Relaxed structures: Fm-3m Al(110) on P-3m1 BaMg2Bi2(10-11)

4 cells of Al(110) on 1 of BaMg2Bi2(10-11), with [1-1-2] along [1-210]; the film is strained by +4.8% and −4.1% in the plane and +0.4% along its normal. The learned potential PET-MAD placed the film on the substrate, for up to three pairs of terminations. DFT then relaxed up to 6 Å on each side of the interface, with the rest of the substrate held and the rest of the film rigid, and the same atoms of each slab alone.

The interface (36 Al, 6 Ba, 12 Bi and 12 Mg atoms), relaxed in r2SCAN+rVV10:
66
Lattice="4.8605 0 0 -2.4302 9.2601 0 0 0 48" pbc="T T F"
Mg 2.426 4.896 7.264
Bi -0.002 6.357 7.554
Ba 2.429 8.946 7.84
Bi 2.429 2.222 8.084
Mg -0.002 3.629 8.985
Mg 0.001 6.782 10.489
Bi 2.43 8.273 11.342
Ba 2.43 1.607 11.625
Bi 0 4.191 11.882
Mg 2.43 5.658 12.708
Mg 2.43 8.728 14.291
Bi 2.43 0.936 15.118
Ba 0 3.52 15.374
Bi 2.43 6.104 15.631
Mg 0 7.572 16.457
Mg 2.43 1.382 18.041
Bi 0 2.849 18.867
Ba 2.43 5.433 19.124
Bi 0 8.017 19.38
Mg 0 0.225 20.206
Mg 0 3.295 21.79
Bi 2.43 4.763 22.616
Ba 0.008 7.335 22.899
Bi 0.011 0.648 23.122
Mg 2.444 2.114 23.884
Mg 2.501 5.149 25.537
Bi 0.065 6.598 26.461
Ba -2.254 9.197 26.642
Bi 2.537 2.512 26.825
Mg 0.073 3.95 27.698
Al -0.628 6.487 29.364
Al 2.473 4.154 29.51
Al 0.546 1.764 29.631
Al 1.036 8.859 29.621
Al 0.018 4.177 30.774
Al 1.782 6.489 30.802
Al -1.34 8.7 30.875
Al 2.972 1.889 30.978
Al -0.653 6.456 32.334
Al 0.531 1.837 32.385
Al 2.393 4.215 32.357
Al 1.13 8.782 32.375
Al 2.962 1.859 33.786
Al -0.048 4.172 33.785
Al 1.76 6.495 33.773
Al -1.282 8.784 33.791
Al 0.541 1.861 35.244
Al 2.364 4.176 35.244
Al -0.674 6.491 35.244
Al 1.148 8.806 35.244
Al 2.972 1.861 36.671
Al -0.066 4.176 36.671
Al 1.757 6.491 36.671
Al -1.281 8.806 36.671
Al 0.543 1.859 38.057
Al 2.365 4.174 38.057
Al -0.672 6.489 38.057
Al 1.15 8.804 38.057
Al 2.972 1.858 39.519
Al -0.066 4.173 39.519
Al 1.757 6.488 39.519
Al -1.281 8.803 39.519
Al 0.54 1.858 40.851
Al 2.363 4.173 40.851
Al -0.675 6.489 40.851
Al 1.148 8.803 40.851

The slab of P-3m1 BaMg2Bi2(10-11) alone (6 Ba, 12 Bi and 12 Mg atoms), relaxed in r2SCAN+rVV10:
30
Lattice="4.8605 0 0 -2.4302 9.2601 0 0 0 33.6" pbc="T T F"
Mg 2.426 4.896 6.811
Bi -0.002 6.357 7.102
Ba 2.429 8.946 7.388
Bi 2.429 2.222 7.632
Mg -0.002 3.629 8.533
Mg 0.001 6.782 10.037
Bi 2.43 8.273 10.89
Ba 2.43 1.607 11.172
Bi 0 4.191 11.429
Mg 2.43 5.658 12.255
Mg 2.43 8.728 13.839
Bi 2.43 0.936 14.665
Ba 0 3.52 14.922
Bi 2.43 6.104 15.178
Mg 0 7.572 16.005
Mg 2.43 1.382 17.588
Bi 0 2.849 18.414
Ba 2.43 5.433 18.671
Bi 0 8.017 18.927
Mg 0 0.225 19.754
Mg 0 3.295 21.337
Bi 2.43 4.763 22.164
Ba 0 7.34 22.437
Bi -0.001 0.672 22.709
Mg 2.429 2.155 23.547
Mg 2.432 5.321 25.055
Bi 0.001 6.744 25.995
Ba 0 0.01 26.18
Bi 2.431 2.576 26.507
Mg 0.001 4.042 26.775

The strained slab of Fm-3m Al(110) alone (36 Al atoms), relaxed in r2SCAN+rVV10:
36
Lattice="4.8605 0 0 -2.4302 9.2601 0 0 0 25.6" pbc="T T F"
Al 0.548 1.853 7.087
Al 2.371 4.168 7.087
Al -0.667 6.483 7.087
Al 1.155 8.798 7.087
Al 2.978 1.853 8.439
Al -0.06 4.168 8.439
Al 1.763 6.483 8.439
Al -1.275 8.797 8.439
Al 0.548 1.853 9.909
Al 2.371 4.168 9.909
Al -0.667 6.483 9.909
Al 1.155 8.798 9.909
Al 2.978 1.853 11.33
Al -0.06 4.168 11.33
Al 1.763 6.483 11.33
Al -1.275 8.798 11.33
Al 0.548 1.853 12.794
Al 2.371 4.168 12.794
Al -0.667 6.483 12.794
Al 1.155 8.798 12.794
Al 2.979 1.853 14.221
Al -0.059 4.168 14.221
Al 1.764 6.483 14.221
Al -1.274 8.798 14.221
Al 0.55 1.851 15.608
Al 2.373 4.166 15.608
Al -0.665 6.481 15.608
Al 1.157 8.796 15.608
Al 2.979 1.849 17.07
Al -0.059 4.164 17.07
Al 1.764 6.479 17.07
Al -1.274 8.794 17.07
Al 0.548 1.85 18.401
Al 2.37 4.165 18.401
Al -0.668 6.48 18.401
Al 1.155 8.795 18.401
